Monoclinic K4In4Po3Te from first principles

This crystal was modelled from RbInPo (Cmcm; itself a constructed crystal) by replacing 25% of the Po by Te in an ordered pattern, then replacing Rb by K.

We optimised the atoms and lattice with plane-wave r2SCAN in VASP, keeping the symmetry. For comparison we relaxed it with PBEsol (VASP) and the machine-learned potential PET-MAD-S 1.6.

Computing times, on virtual CPUs of a shared Intel Xeon server
Method | k-points | One run
r2SCAN (VASP) | 4×4×3 | 5.1 min on 6 CPUs
PBEsol (VASP) | 4×4×3 | 4.5 min on 2 CPUs
OFR2 (VASP) | 4×4×3 | 5.9 min on 4 CPUs
PET-MAD-S 1.6 | n/a | under 1 s on 1 CPU
One run is the wall time to compute the 12-atom cell from scratch, at fixed geometry with those k-points, plus any analysis of its bands, orbitals and charges, which differs between methods.

Method | Formation energy (eV/atom) | Volume per atom (Å³) | Bulk modulus (GPa)
r2SCAN | −0.754 | 38.75 | n/a
PBEsol | −0.549 | 37.70 | n/a
PET-MAD-S 1.6 | −0.765 | 38.26 | 21

It has no band gap in r2SCAN.

At 0 K, PET-MAD-S 1.6 finds no imaginary vibration in a supercell of 48 atoms.

{"space_group": "Cm (No. 8)", "abc_angstrom": [9.049, 10.824, 9.762], "angles": [90, 103.4, 90], "sites": [["K", "2a", 0.787, 0, 0.6525], ["K", "2a", 0.2909, 0, 0.6593], ["K", "4b", 0.4602, 0.2502, 0.3407], ["In", "2a", 0.8858, 0, 0.0608], ["In", "2a", 0.3948, 0, 0.0613], ["In", "4b", 0.3607, 0.2501, 0.9426], ["Te", "2a", 0.6924, 0, 0.2698], ["Po", "2a", 0.1932, 0, 0.2727], ["Po", "4b", 0.0571, 0.2487, 0.7286]]}